Relaxed point defects in Pd3Ga (I4/mmm)

Each is one defect in a periodic cell, named by the atoms that it adds and removes. Nearby atoms may have rearranged, and its site needn't be the most stable one. Unless it was free, the lattice is the bulk crystal's, which may come from another functional.

One Pd vacancy (Ga16Pd47), relaxed in r2SCAN:
63
Lattice="0 8.0809 7.1834 8.0809 0 7.1834 16.1617 16.1617 14.3668" pbc="T T T"
Ga 4.04 0 3.592
Ga 0 4.04 3.592
Ga 4.04 4.04 3.592
Pd 4.013 2.006 5.318
Pd 2.006 4.013 5.318
Ga 5.956 2.125 7.183
Pd 4.04 4.04 7.183
Pd 8.081 4.17 7.183
Ga 2.125 5.956 7.183
Ga 6.054 6.054 7.183
Pd 4.17 8.081 7.183
Pd 8.081 8.081 7.183
Pd 8.081 1.974 8.703
Pd 1.974 8.081 8.703
Pd 10.087 4.068 9.049
Pd 8.081 6.094 9.007
Pd 6.094 8.081 9.007
Pd 10.068 8.081 9.007
Pd 4.068 10.087 9.049
Pd 8.081 10.068 9.007
Ga 12.121 8.081 10.775
Ga 8.081 12.121 10.775
Ga 12.121 12.121 10.775
Pd 6.167 6.167 10.873
Pd 9.995 6.167 10.873
Pd 6.167 9.995 10.873
Pd 9.995 9.995 10.873
Ga 8.081 8.081 10.962
Pd 12.149 6.074 12.501
Pd 12.149 10.087 12.501
Pd 6.074 12.149 12.501
Pd 10.087 12.149 12.501
Pd 10.055 8.081 12.847
Pd 8.081 10.055 12.847
Ga 14.135 10.107 14.367
Ga 10.206 10.206 14.367
Pd 16.162 11.991 14.367
Pd 12.121 12.121 14.367
Ga 14.037 14.037 14.367
Ga 10.107 14.135 14.367
Pd 11.991 16.162 14.367
Pd 16.162 14.188 15.887
Pd 14.188 16.162 15.887
Pd 14.155 12.094 16.232
Pd 18.168 12.094 16.232
Pd 12.094 14.155 16.232
Pd 12.094 18.168 16.232
Ga 16.162 16.162 17.771
Pd 14.248 14.248 17.86
Pd 18.076 14.248 17.86
Pd 14.248 18.076 17.86
Pd 18.076 18.076 17.86
Pd 16.162 14.175 19.727
Pd 20.175 14.155 19.685
Pd 14.175 16.162 19.727
Pd 18.149 16.162 19.727
Pd 16.162 18.149 19.727
Pd 14.155 20.175 19.685
Pd 22.269 16.162 20.03
Pd 16.162 22.269 20.03
Ga 18.188 18.188 21.55
Pd 22.236 20.229 23.416
Pd 20.229 22.236 23.416
